Relaxed crystal structures

Na2YSn(PO4)3 (Cc), relaxed in HSE06:
{"group": "Cc", "cell": {"a": 15.536, "b": 8.953, "c": 9.113, "beta": 123.99}, "sites": [["Na", "4a", 0, 0.0973, 0], ["Na", "4a", 0.2406, 0.273, 0.2485], ["Y", "4a", 0.0968, 0.2572, 0.8054], ["Sn", "4a", 0.3877, 0.2437, 0.6872], ["P", "4a", 0.1347, 0.1208, 0.4748], ["P", "4a", 0.3533, 0.404, 0.0119], ["P", "4a", 0.4773, 0.0487, 0.4864], ["O", "4a", 0.0396, 0.1817, 0.295], ["O", "4a", 0.0341, 0.4525, 0.6484], ["O", "4a", 0.0548, 0.3436, 0.989], ["O", "4a", 0.114, 0.1455, 0.6159], ["O", "4a", 0.1479, 0.0463, 0.9657], ["O", "4a", 0.2306, 0.2074, 0.5105], ["O", "4a", 0.2547, 0.341, 0.9826], ["O", "4a", 0.3492, 0.4218, 0.5083], ["O", "4a", 0.3686, 0.3648, 0.8608], ["O", "4a", 0.3939, 0.145, 0.4869], ["O", "4a", 0.4179, 0.0465, 0.8154], ["O", "4a", 0.4446, 0.3556, 0.191]]}

ZnSnP2O7 (P-1), relaxed in HSE06:
{"group": "P-1", "cell": {"a": 6.941, "b": 6.833, "c": 7.533, "alpha": 71.94, "beta": 84.66, "gamma": 72.86}, "sites": [["Zn", "2i", 0.2086, 0.4686, 0.0646], ["Sn", "2i", 0.2735, 0.7646, 0.4043], ["P", "2i", 0.1807, 0.3106, 0.7066], ["P", "2i", 0.3723, 0.8386, 0.8178], ["O", "2i", 0.0296, 0.2787, 0.597], ["O", "2i", 0.0818, 0.4189, 0.8583], ["O", "2i", 0.2483, 0.8359, 0.6643], ["O", "2i", 0.3188, 0.0825, 0.8236], ["O", "2i", 0.3264, 0.4276, 0.5881], ["O", "2i", 0.3137, 0.7121, 0.0085], ["O", "2i", 0.4017, 0.2252, 0.2157]]}

Li2Sn3(P2O7)2 (P-1), relaxed in HSE06:
{"group": "P-1", "cell": {"a": 6.286, "b": 7.406, "c": 8.341, "alpha": 101.88, "beta": 96.75, "gamma": 111.83}, "sites": [["Li", "2i", 0.2013, 0.8899, 0.6678], ["Sn", "1a", 0, 0, 0], ["Sn", "2i", 0.3131, 0.5187, 0.2892], ["P", "2i", 0.1068, 0.2617, 0.6767], ["P", "2i", 0.3409, 0.674, 0.9283], ["O", "2i", 0.0695, 0.077, 0.7405], ["O", "2i", 0.1061, 0.7542, 0.4384], ["O", "2i", 0.1618, 0.4417, 0.8444], ["O", "2i", 0.2306, 0.8049, 0.8681], ["O", "2i", 0.3251, 0.3208, 0.6007], ["O", "2i", 0.3652, 0.7001, 0.1157], ["O", "2i", 0.4276, 0.2979, 0.1267]]}

Sn2P2O7 (P21/c), relaxed in HSE06:
{"group": "P2_1/c", "cell": {"a": 5.385, "b": 9.675, "c": 7.696, "beta": 116.32}, "sites": [["Sn", "4e", 0.3521, 0.1194, 0.6547], ["P", "4e", 0.108, 0.6054, 0.3913], ["O", "2a", 0, 0, 0], ["O", "4e", 0.0975, 0.2233, 0.1803], ["O", "4e", 0.1057, 0.5293, 0.2175], ["O", "4e", 0.3961, 0.6498, 0.5348]]}

BeSnP2 (I-42d), relaxed in HSE06:
{"group": "I-42d", "cell": {"a": 5.392, "c": 10.842}, "sites": [["Be", "4a", 0, 0, 0], ["Sn", "4b", 0, 0, 0.5], ["P", "8d", 0.1987, 0.25, 0.125]]}

Sr5Sn2P6 (Pbam), relaxed in HSE06:
{"group": "Pbam", "cell": {"a": 12.229, "b": 13.887, "c": 4.135}, "sites": [["Sr", "2a", 0, 0, 0], ["Sr", "4g", 0.1187, 0.2406, 0], ["Sr", "4g", 0.1273, 0.5693, 0], ["Sn", "4h", 0.2154, 0.8966, 0.5], ["P", "4g", 0.1358, 0.808, 0], ["P", "4h", 0.0804, 0.3959, 0.5], ["P", "4h", 0.1708, 0.0743, 0.5]]}

SrSn(PO4)2 (C2/c), relaxed in HSE06:
{"group": "C2/c", "cell": {"a": 16.908, "b": 5.23, "c": 8.198, "beta": 116.54}, "sites": [["Sr", "4e", 0, 0.6744, 0.25], ["Sn", "4c", 0.25, 0.25, 0], ["P", "8f", 0.1419, 0.2377, 0.255], ["O", "8f", 0.0518, 0.2811, 0.0997], ["O", "8f", 0.1425, 0.0208, 0.8502], ["O", "8f", 0.1597, 0.4577, 0.3952], ["O", "8f", 0.2192, 0.2293, 0.2072]]}

LiSn2P3O10 (P21/c), relaxed in HSE06:
{"group": "P2_1/c", "cell": {"a": 13.611, "b": 7.351, "c": 10.301, "beta": 93.29}, "sites": [["Li", "4e", 0.0779, 0.0573, 0.0828], ["Sn", "4e", 0.1653, 0.5127, 1.0384], ["Sn", "4e", 0.413, 0.6642, 0.7849], ["P", "4e", 0.1089, 0.1766, 0.8097], ["P", "4e", 0.2669, 0.5323, 0.4415], ["P", "4e", 0.3826, 0.1939, 0.4884], ["O", "4e", -0.0311, 0.5892, 0.6154], ["O", "4e", 0.0899, 0.1912, 0.6622], ["O", "4e", 0.143, 0.3581, 0.8663], ["O", "4e", 0.204, 0.46, 0.317], ["O", "4e", 0.2101, 0.5226, 0.5589], ["O", "4e", 0.3858, 0.0951, 0.3592], ["O", "4e", 0.3021, 0.1255, 0.5711], ["O", "4e", 0.3055, 0.7173, 0.4054], ["O", "4e", 0.3604, 0.097, 0.9493], ["O", "4e", 0.4821, 0.2046, 0.5602]]}
